Relaxed surfaces of CsGaTa9W4Bi4 (Pmmm)

Miller indices refer to the conventional cell with roughly a = 4.7 Å, b = 4.7 Å, c = 19.8 Å. A slab's termination, or an adsorbate's site, needn't be the most stable one. Unless it was free, the lattice is the bulk crystal's, which may come from another functional.

A (001) slab (8 Bi, 2 Cs, 2 Ga, 18 Ta and 8 W atoms), relaxed in r2SCAN:
38
Lattice="6.617 0 0 0.0004 6.617 0 0 0 36.2135" pbc="T T F"
Cs 0 0 8.448
Bi 1.666 1.666 11.448
Bi 4.952 4.951 11.448
Bi 4.954 1.663 11.456
Bi 1.663 4.954 11.456
Ta 0 0 13.436
Ta 3.308 0 13.439
Ta 0 3.308 13.439
Ta 3.309 3.308 13.433
W 1.653 1.653 14.906
W 4.963 1.654 14.893
W 1.654 4.963 14.893
W 4.964 4.964 14.906
Ta 0 0 16.458
Ta 3.308 0 16.456
Ta 0 3.308 16.456
Ta 3.309 3.308 16.457
Ga 1.654 1.654 18.107
Ta 4.963 1.654 18.107
Ta 1.655 4.963 18.107
Ga 4.963 4.963 18.107
Ta 0 0 19.756
Ta 3.308 0 19.757
Ta 0 3.308 19.757
Ta 3.309 3.308 19.756
W 1.655 1.655 21.307
W 4.963 1.655 21.32
W 1.655 4.962 21.32
W 4.962 4.962 21.307
Ta 0 0 22.781
Ta 3.308 0 22.774
Ta 0 3.308 22.774
Ta 3.309 3.308 22.777
Bi 1.643 1.643 24.766
Bi 4.972 1.645 24.757
Bi 1.646 4.971 24.757
Bi 4.974 4.974 24.766
Cs 3.309 3.308 27.766

A (001) slab (4 Bi, 1 Cs, 1 Ga, 9 Ta and 4 W atoms), relaxed in r2SCAN with the first 10 atoms held:
19
Lattice="4.6787 0 0 0 4.679 0 0 0 32.9575" pbc="T T F"
Ta 0 0 13.431
Ta 2.339 2.34 13.439
W 2.339 0 14.893
W 0 2.34 14.905
Ta 0 0 16.458
Ta 2.339 2.34 16.456
Ta 2.339 0 18.107
Ga 0 2.34 18.107
Ta 0 0 19.756
Ta 2.339 2.34 19.757
Cs 0 0 8.275
Bi 2.339 0 11.463
Bi 0 2.34 11.45
W 2.339 0 21.314
W 0 2.34 21.303
Ta 0 0 22.763
Ta 2.339 2.34 22.763
Bi 2.339 0 24.806
Bi 0 2.34 24.811
